Relaxed crystal structures

Cs7O2Te (I4/mmm), relaxed in r2SCAN+rVV10:
{"group": "I4/mmm", "cell": {"a": 5.775, "c": 29.993}, "sites": [["Te", "2b", 0, 0, 0.5], ["O", "4e", 0, 0, 0.1087], ["Cs", "2a", 0, 0, 0], ["Cs", "8g", 0, 0.5, 0.0884], ["Cs", "4e", 0, 0, 0.1933]]}

Cs6OTe (R-3m), relaxed in r2SCAN+rVV10:
{"group": "R-3m", "cell": {"a": 8.391, "c": 43.683}, "sites": [["O", "6c", 0, 0, 0.258], ["Te", "6c", 0, 0, 0.3721], ["Cs", "18h", 0.8199, 0.1801, 0.0372], ["Cs", "18h", 0.5036, 0.4964, 0.1121]]}

Cs11O3Te2 (R-3c), relaxed in r2SCAN+rVV10:
{"group": "R-3c", "cell": {"a": 11.163, "c": 40.879}, "sites": [["O", "18e", 0.1999, 0, 0.25], ["Cs", "18e", 0.7048, 0, 0.25], ["Cs", "12c", 0, 0, 0.2957], ["Cs", "36f", 0.3802, 0.0183, 0.295], ["Te", "12c", 0, 0, 0.0966]]}

Cs12O3Te2 (R-3m), relaxed in r2SCAN+rVV10:
{"group": "R-3m", "cell": {"a": 8.148, "c": 44.011}, "sites": [["O", "3a", 0, 0, 0], ["O", "6c", 0, 0, 0.0856], ["Te", "6c", 0, 0, 0.3769], ["Cs", "18h", 0.8408, 0.1592, 0.0369], ["Cs", "18h", 0.1652, 0.8348, 0.1132]]}

Cs15O4Te3 (P63/mmc), relaxed in r2SCAN+rVV10:
{"group": "P6_3/mmc", "cell": {"a": 8.154, "c": 35.654}, "sites": [["O", "4f", "1/3", "2/3", 0.3012], ["O", "4f", "1/3", "2/3", 0.411], ["Cs", "6h", 0.4942, 0.9884, 0.25], ["Te", "2b", 0, 0, 0.25], ["Cs", "12k", 0.1729, 0.3458, 0.3413], ["Te", "4f", "2/3", "1/3", 0.3569], ["Cs", "12k", 0.501, 1.002, 0.4383]]}

Cs14O3Te2 (R-3m), relaxed in r2SCAN+rVV10:
{"group": "R-3m", "cell": {"a": 8.201, "c": 57.349}, "sites": [["O", "3a", 0, 0, 0], ["O", "6c", 0, 0, 0.0659], ["Te", "6c", 0, 0, 0.3661], ["Cs", "18h", 0.8415, 0.1585, 0.0283], ["Cs", "18h", 0.1664, 0.8336, 0.0863], ["Cs", "6c", 0, 0, 0.1827]]}

Cs24O7Te4 (Pm), relaxed in r2SCAN+rVV10:
{"group": "Pm", "cell": {"a": 13.902, "b": 8.117, "c": 14.701, "beta": 90.04}, "sites": [["O", "1a", 0.245, 0, 0.75], ["O", "1a", 0.525, 0, 0.7334], ["O", "1a", 0.7971, 0, 0.7415], ["O", "1b", 0.0286, 0.5, 0.2488], ["O", "1b", 0.2794, 0.5, 0.2466], ["O", "1b", 0.5287, 0.5, 0.2488], ["O", "1b", 0.7801, 0.5, 0.2506], ["Te", "1a", 0.1514, 0, 0.415], ["Te", "1a", 0.6551, 0, 0.4145], ["Te", "1b", 0.4027, 0.5, 0.5793], ["Te", "1b", 0.9117, 0.5, 0.5906], ["Cs", "1a", 0.1752, 0, 0.9102], ["Cs", "2c", 0.1667, 0.2466, 0.6335], ["Cs", "1a", 0.6501, 0, 0.8715], ["Cs", "2c", 0.6504, 0.2359, 0.6409], ["Cs", "1a", 0.4107, 0, 0.5656], ["Cs", "2c", 0.3971, 0.2345, 0.7924], ["Cs", "1a", 0.8887, 0, 0.5637], ["Cs", "2c", 0.8918, 0.2537, 0.8058], ["Cs", "1b", 0.1542, 0.5, 0.4059], ["Cs", "2c", 0.1535, 0.2625, 0.1908], ["Cs", "1b", 0.6534, 0.5, 0.4089], ["Cs", "2c", 0.6548, 0.2629, 0.1917], ["Cs", "1b", 0.4052, 0.5, 0.1103], ["Cs", "2c", 0.4036, 0.2703, 0.341], ["Cs", "1b", 0.9035, 0.5, 0.1126], ["Cs", "2c", 0.905, 0.2722, 0.3448]]}

Cs12O3Te2 (P21/m), relaxed in r2SCAN+rVV10:
{"group": "P2_1/m", "cell": {"a": 13.609, "b": 8.225, "c": 15.145, "beta": 80.93}, "sites": [["O", "2e", 0.924, 0.25, 0.7456], ["O", "2e", 0.2069, 0.25, 0.7368], ["O", "2e", 0.4834, 0.25, 0.7379], ["Te", "2e", 0.1115, 0.75, 0.5788], ["Te", "2e", 0.6151, 0.75, 0.5849], ["Cs", "2e", 0.8262, 0.25, 0.9135], ["Cs", "4f", 0.8614, 0.4962, 0.6423], ["Cs", "2e", 0.3109, 0.25, 0.8773], ["Cs", "4f", 0.347, 0.4809, 0.6514], ["Cs", "2e", 0.1148, 0.25, 0.5806], ["Cs", "4f", 0.067, 0.4853, 0.7966], ["Cs", "2e", 0.5991, 0.25, 0.5667], ["Cs", "4f", 0.5636, 0.5057, 0.8056]]}

Cs18O4Te3 (P21/m), relaxed in r2SCAN+rVV10:
{"group": "P2_1/m", "cell": {"a": 20.412, "b": 8.224, "c": 14.719, "beta": 85.77}, "sites": [["O", "2e", 0.9724, 0.25, 0.7443], ["O", "2e", 0.1635, 0.25, 0.7431], ["O", "2e", 0.4761, 0.25, 0.74], ["O", "2e", 0.6656, 0.25, 0.7434], ["Te", "2e", 0.0795, 0.75, 0.5788], ["Te", "2e", 0.4096, 0.75, 0.5846], ["Te", "2e", 0.7481, 0.75, 0.5832], ["Cs", "2e", 0.911, 0.25, 0.9139], ["Cs", "2e", 0.2082, 0.25, 0.9129], ["Cs", "4f", 0.916, 0.4997, 0.6478], ["Cs", "4f", 0.2339, 0.4966, 0.6489], ["Cs", "2e", 0.0794, 0.25, 0.5837], ["Cs", "4f", 0.0652, 0.4878, 0.8022], ["Cs", "2e", 0.4217, 0.25, 0.5702], ["Cs", "2e", 0.7374, 0.25, 0.5752], ["Cs", "4f", 0.4094, 0.5083, 0.8134], ["Cs", "4f", 0.7241, 0.5085, 0.8143], ["Cs", "2e", 0.5617, 0.25, 0.8849], ["Cs", "4f", 0.5754, 0.4822, 0.654]]}

Cs18O5Te3 (P21/m), relaxed in r2SCAN:
{"group": "P2_1/m", "cell": {"a": 21.059, "b": 8.32, "c": 15.571, "beta": 86.38}, "sites": [["O", "2e", 0.9635, 0.25, 0.7447], ["O", "2e", 0.1475, 0.25, 0.7333], ["O", "2e", 0.3195, 0.25, 0.7345], ["O", "2e", 0.494, 0.25, 0.729], ["O", "2e", 0.674, 0.25, 0.7311], ["Te", "2e", 0.0758, 0.75, 0.5794], ["Te", "2e", 0.4118, 0.75, 0.5826], ["Te", "2e", 0.755, 0.75, 0.5848], ["Cs", "2e", 0.9106, 0.25, 0.9004], ["Cs", "4f", 0.9196, 0.4906, 0.6356], ["Cs", "2e", 0.0864, 0.25, 0.5781], ["Cs", "4f", 0.0628, 0.4819, 0.7881], ["Cs", "2e", 0.2284, 0.25, 0.8665], ["Cs", "4f", 0.2421, 0.4757, 0.6486], ["Cs", "2e", 0.4092, 0.25, 0.5819], ["Cs", "4f", 0.4033, 0.4801, 0.7903], ["Cs", "2e", 0.5705, 0.25, 0.8591], ["Cs", "4f", 0.5721, 0.4794, 0.638], ["Cs", "2e", 0.7352, 0.25, 0.5632], ["Cs", "4f", 0.7295, 0.5051, 0.7914]]}

Cs12O3Te2 (Pm), relaxed in r2SCAN:
{"group": "Pm", "cell": {"a": 7.14, "b": 8.328, "c": 15.448, "beta": 80.82}, "sites": [["O", "1a", 0.181, 0, 0.725], ["O", "1b", 0.3486, 0.5, 0.2503], ["O", "1b", 0.8466, 0.5, 0.2495], ["Te", "1a", 0.0385, 0, 0.4166], ["Te", "1b", 0.4896, 0.5, 0.5775], ["Cs", "1a", 0.9312, 0, 0.8837], ["Cs", "2c", 1.0009, 0.247, 0.6248], ["Cs", "1a", 0.4734, 0, 0.5479], ["Cs", "2c", 0.3804, 0.2517, 0.7858], ["Cs", "1b", 0.0417, 0.5, 0.3988], ["Cs", "2c", 0.1193, 0.2674, 0.1928], ["Cs", "1b", 0.6458, 0.5, 0.1121], ["Cs", "2c", 0.5691, 0.2788, 0.3344]]}

Cs6OTe (P21/m), relaxed in r2SCAN+rVV10:
{"group": "P2_1/m", "cell": {"a": 7.072, "b": 8.239, "c": 15.22, "beta": 76.47}, "sites": [["O", "2e", 0.8819, 0.25, 0.737], ["Te", "2e", 0.2053, 0.75, 0.5778], ["Cs", "2e", 0.5996, 0.25, 0.9085], ["Cs", "4f", 0.7005, 0.4922, 0.6498], ["Cs", "2e", 0.1944, 0.25, 0.5765], ["Cs", "4f", 0.0685, 0.5063, 0.806]]}

Cs12O3Te2 (P21/m), relaxed in r2SCAN+rVV10:
{"group": "P2_1/m", "cell": {"a": 13.518, "b": 8.189, "c": 14.718, "beta": 90}, "sites": [["O", "2e", 0.7119, 0.25, 0.7504], ["O", "2e", 0.9953, 0.25, 0.74], ["O", "2e", 0.2744, 0.25, 0.747], ["Te", "2e", 0.8713, 0.75, 0.5806], ["Te", "2e", 0.3816, 0.75, 0.5866], ["Cs", "2e", 0.6395, 0.25, 0.9148], ["Cs", "4f", 0.6338, 0.496, 0.6436], ["Cs", "2e", 0.1231, 0.25, 0.8846], ["Cs", "4f", 0.1224, 0.4848, 0.6549], ["Cs", "2e", 0.8777, 0.25, 0.578], ["Cs", "4f", 0.867, 0.4855, 0.8034], ["Cs", "2e", 0.3642, 0.25, 0.5773], ["Cs", "4f", 0.3659, 0.5084, 0.8128]]}

Cs12O3Te2 (R-3m), relaxed in r2SCAN+rVV10:
{"group": "R-3m", "cell": {"a": 8.16, "c": 44.507}, "sites": [["O", "3a", 0, 0, 0], ["O", "6c", 0, 0, 0.0849], ["Te", "6c", 0, 0, 0.2908], ["Cs", "18h", 0.1589, 0.8411, 0.0365], ["Cs", "18h", 0.8337, 0.1663, 0.1117]]}
